Relaxed structures: Pd(111) on Ta2O5(100) (B-type pentoxide structure)

The metal film is strained to fit the substrate, and the learned potential PET-MAD placed it. DFT then relaxed the substrate's upper half and the film's two nearest planes, with the rest of the film rigid.

The substrate's slab alone (80 O and 32 Ta atoms), relaxed in r2SCAN+rVV10:
112
Lattice="-9.6915 0 0 -4.8457 -11.0245 0 0 0 31.3176" pbc="T T F"
O -9.545 -10.595 5.5
O -4.699 -10.595 5.5
O -9.835 -7.839 5.5
O -4.989 -7.839 5.5
O -9.545 -5.083 5.5
O -4.699 -5.083 5.5
O -9.835 -2.327 5.5
O -4.989 -2.327 5.5
O -11.979 -10.855 6.339
O -7.133 -10.855 6.339
Ta -10.769 -9.348 6.302
Ta -5.923 -9.348 6.302
O -12.247 -8.098 6.341
O -7.401 -8.098 6.341
Ta -8.612 -6.591 6.303
Ta -3.766 -6.591 6.303
O -11.979 -5.342 6.339
O -7.133 -5.342 6.339
Ta -10.769 -3.836 6.302
Ta -5.923 -3.836 6.302
O -7.401 -2.585 6.341
O -2.555 -2.585 6.341
Ta -8.612 -1.079 6.303
Ta -3.766 -1.079 6.303
O -10.179 -9.252 8.095
O -5.333 -9.252 8.095
O -9.205 -6.495 8.094
O -4.359 -6.495 8.094
O -10.179 -3.739 8.095
O -5.333 -3.739 8.095
O -9.205 -0.983 8.094
O -4.359 -0.983 8.094
O -12.393 -10.136 9.439
O -7.547 -10.136 9.439
O -11.836 -7.38 9.439
O -6.991 -7.38 9.439
O -7.547 -4.624 9.439
O -2.701 -4.624 9.439
O -6.991 -1.867 9.439
O -2.145 -1.867 9.439
Ta -10.888 -8.908 9.828
Ta -6.042 -8.908 9.828
Ta -8.495 -6.152 9.827
Ta -3.649 -6.152 9.827
Ta -10.888 -3.396 9.828
Ta -6.042 -3.396 9.828
Ta -8.495 -0.639 9.827
Ta -3.649 -0.639 9.827
O -10.042 -10.705 10.637
O -5.196 -10.705 10.637
O -9.341 -7.949 10.637
O -4.495 -7.949 10.637
O -10.042 -5.192 10.637
O -5.196 -5.192 10.637
O -9.341 -2.437 10.637
O -4.495 -2.437 10.637
O -11.764 -9.014 11.747
O -6.918 -9.014 11.747
O -7.619 -6.258 11.747
O -2.773 -6.258 11.747
O -6.918 -3.501 11.747
O -2.073 -3.501 11.747
O -7.619 -0.745 11.747
O -2.773 -0.745 11.747
Ta -10.918 -10.809 12.556
Ta -6.072 -10.809 12.556
Ta -8.465 -8.053 12.556
Ta -3.619 -8.053 12.556
Ta -10.918 -5.297 12.556
Ta -6.072 -5.297 12.556
Ta -8.465 -2.541 12.556
Ta -3.619 -2.541 12.556
O -9.414 -9.582 12.945
O -4.568 -9.582 12.945
O -9.969 -6.825 12.945
O -5.123 -6.825 12.945
O -9.414 -4.069 12.945
O -4.568 -4.069 12.945
O -9.969 -1.313 12.945
O -5.123 -1.313 12.945
O -11.628 -10.469 14.289
O -6.782 -10.469 14.289
O -12.601 -7.713 14.289
O -7.755 -7.713 14.289
O -11.628 -4.957 14.289
O -6.782 -4.957 14.289
O -7.755 -2.201 14.289
O -2.909 -2.201 14.289
O -9.824 -8.869 16.042
O -4.978 -8.869 16.042
O -9.556 -6.112 16.042
O -4.71 -6.112 16.042
O -9.824 -3.357 16.042
O -4.978 -3.357 16.042
O -9.556 -0.6 16.042
O -4.71 -0.6 16.042
Ta -11.035 -10.375 16.079
Ta -6.189 -10.375 16.079
Ta -8.346 -7.618 16.079
Ta -3.5 -7.618 16.079
Ta -11.035 -4.862 16.079
Ta -6.19 -4.862 16.079
Ta -8.346 -2.106 16.079
Ta -3.5 -2.106 16.079
O -12.258 -9.128 16.882
O -7.412 -9.128 16.882
O -11.968 -6.372 16.882
O -7.122 -6.372 16.882
O -7.412 -3.615 16.882
O -2.566 -3.615 16.882
O -7.122 -0.86 16.882
O -2.276 -0.86 16.882

The strained film alone (68 Pd atoms), relaxed in r2SCAN+rVV10:
68
Lattice="-9.6915 0 0 -4.8457 -11.0245 0 0 0 31.3176" pbc="T T F"
Pd -7.325 -10.782 19.048
Pd -4.76 -10.134 19.048
Pd -11.886 -9.485 19.048
Pd -9.32 -8.837 19.048
Pd -6.755 -8.188 19.048
Pd -4.19 -7.54 19.048
Pd -11.316 -6.891 19.048
Pd -8.75 -6.243 19.048
Pd -6.185 -5.594 19.048
Pd -3.62 -4.946 19.048
Pd -10.746 -4.297 19.048
Pd -8.18 -3.649 19.048
Pd -5.615 -3 19.048
Pd -3.049 -2.352 19.048
Pd -10.176 -1.703 19.048
Pd -7.61 -1.055 19.048
Pd -5.045 -0.406 19.048
Pd -11.329 -10.9 21.362
Pd -8.764 -10.251 21.362
Pd -6.198 -9.603 21.362
Pd -13.324 -8.954 21.362
Pd -10.759 -8.306 21.362
Pd -8.194 -7.657 21.362
Pd -5.628 -7.009 21.362
Pd -3.063 -6.36 21.362
Pd -10.189 -5.712 21.362
Pd -7.624 -5.063 21.362
Pd -5.058 -4.415 21.362
Pd -2.493 -3.766 21.362
Pd -9.619 -3.118 21.362
Pd -7.053 -2.469 21.362
Pd -4.488 -1.821 21.362
Pd -1.923 -1.172 21.362
Pd -9.049 -0.524 21.362
Pd -12.771 -10.377 23.652
Pd -10.206 -9.729 23.652
Pd -7.64 -9.08 23.652
Pd -5.075 -8.432 23.652
Pd -12.201 -7.783 23.652
Pd -9.636 -7.135 23.652
Pd -7.07 -6.486 23.652
Pd -4.505 -5.838 23.652
Pd -11.631 -5.189 23.652
Pd -9.065 -4.541 23.652
Pd -6.5 -3.892 23.652
Pd -3.935 -3.244 23.652
Pd -1.369 -2.595 23.652
Pd -8.495 -1.947 23.652
Pd -5.93 -1.298 23.652
Pd -3.364 -0.65 23.652
Pd -0.799 -0.001 23.652
Pd -7.165 -10.594 25.899
Pd -4.6 -9.945 25.899
Pd -11.726 -9.296 25.899
Pd -9.16 -8.648 25.899
Pd -6.595 -8 25.899
Pd -4.03 -7.351 25.899
Pd -11.156 -6.703 25.899
Pd -8.59 -6.054 25.899
Pd -6.025 -5.406 25.899
Pd -3.459 -4.757 25.899
Pd -10.586 -4.109 25.899
Pd -8.02 -3.46 25.899
Pd -5.455 -2.812 25.899
Pd -2.889 -2.163 25.899
Pd -10.015 -1.515 25.899
Pd -7.45 -0.866 25.899
Pd -4.885 -0.218 25.899
